Relaxed surfaces of KYS2 (R-3m)

Miller indices refer to the conventional cell with roughly a = 4.0 Å, c = 21.7 Å. A slab's termination, or an adsorbate's site, needn't be the most stable one. Unless it was free, the lattice is the bulk crystal's, which may come from another functional.

A (10-14) slab (5 K, 10 S and 5 Y atoms), relaxed in r2SCAN+rVV10:
20
Lattice="4.0251 0 0 0 8.6266 0 0 0 27.663" pbc="T T F"
K 2.013 2.957 7.772
S 0 5.453 7.777
S 0 0.477 8.124
Y 2.013 7.192 8.165
S 2.013 7.31 10.798
Y 0 0.598 10.878
K 0 4.847 10.89
S 2.013 2.445 11.053
S 0 0.565 13.642
Y 2.013 2.435 13.832
K 2.013 6.749 13.832
S 0 4.306 14.021
S 2.013 2.425 16.61
K 0 0.023 16.773
Y 0 4.273 16.785
S 2.013 6.187 16.865
S 0 4.393 19.539
Y 2.013 6.305 19.498
K 2.013 1.914 19.891
S 0 8.044 19.886

A (10-17) slab (14 K, 28 S and 14 Y atoms), relaxed in r2SCAN+rVV10:
56
Lattice="8.0501 0 0 -2.0125 10.9074 0 0 0 31.8179" pbc="T T F"
K 6.037 10.511 7.744
S -0.017 8.467 8.637
S 4.042 8.467 8.638
Y 2.011 6.702 9.174
Y 6.04 6.669 9.225
S 0.01 4.88 9.266
S 4.015 4.902 9.28
K 2.05 2.628 10.056
K 5.999 2.627 10.052
S -0.001 0.326 10.835
S 4.026 0.32 10.912
Y 0.015 9.394 11.218
Y 4.01 9.392 11.218
S 2.011 7.526 11.681
S 6.039 7.535 11.712
K 0.004 5.19 12.455
K 4.021 5.197 12.459
S 2.012 2.909 13.243
S 6.038 2.911 13.239
Y -0.001 1.061 13.553
Y 4.026 1.051 13.56
S -0.009 10.111 13.885
S 4.034 10.109 13.888
K 2.011 7.818 14.784
K 6.039 7.818 14.793
S 0.002 5.505 15.605
S 4.024 5.504 15.592
Y 2.014 3.643 15.91
Y 6.036 3.645 15.907
S -0.002 1.782 16.213
S 4.027 1.784 16.226
K -0.002 10.377 17.025
K 4.027 10.377 17.034
S 2.003 8.086 17.93
S 6.047 8.085 17.933
Y 0.001 6.227 18.265
Y 4.025 6.237 18.258
S 2.012 4.377 18.579
S 6.038 4.378 18.575
K -0.004 2.097 19.363
K 4.029 2.091 19.359
S -0.002 10.66 20.106
S 4.027 10.669 20.137
Y 2.028 8.803 20.6
Y 6.022 8.801 20.6
S 4.024 6.968 20.906
S 0.001 6.962 20.983
K 2.051 4.661 21.766
K 6 4.66 21.762
S 4.035 2.386 22.538
Y 2.01 0.619 22.593
Y 6.039 0.586 22.644
S -0.01 2.408 22.552
S 1.996 9.728 23.18
S 6.054 9.728 23.181
K 0.001 7.684 24.074

A (0001) slab (4 K, 8 S and 4 Y atoms), relaxed in r2SCAN+rVV10:
16
Lattice="4.0251 0 0 0 6.9716 0 0 0 30.095" pbc="T T F"
K 0 0.022 8.104
S 0 2.319 9.94
S 2.013 5.814 9.909
Y 2.013 1.183 11.429
Y 0 4.622 11.393
S 2.013 3.501 12.897
S 0 6.953 12.896
K 0 2.318 15.049
K 2.013 5.816 15.046
S 2.013 1.181 17.198
S 0 4.632 17.198
Y 2.013 3.512 18.702
Y 0 6.95 18.666
S 0 2.32 20.186
S 2.013 5.815 20.155
K 2.013 1.14 21.991
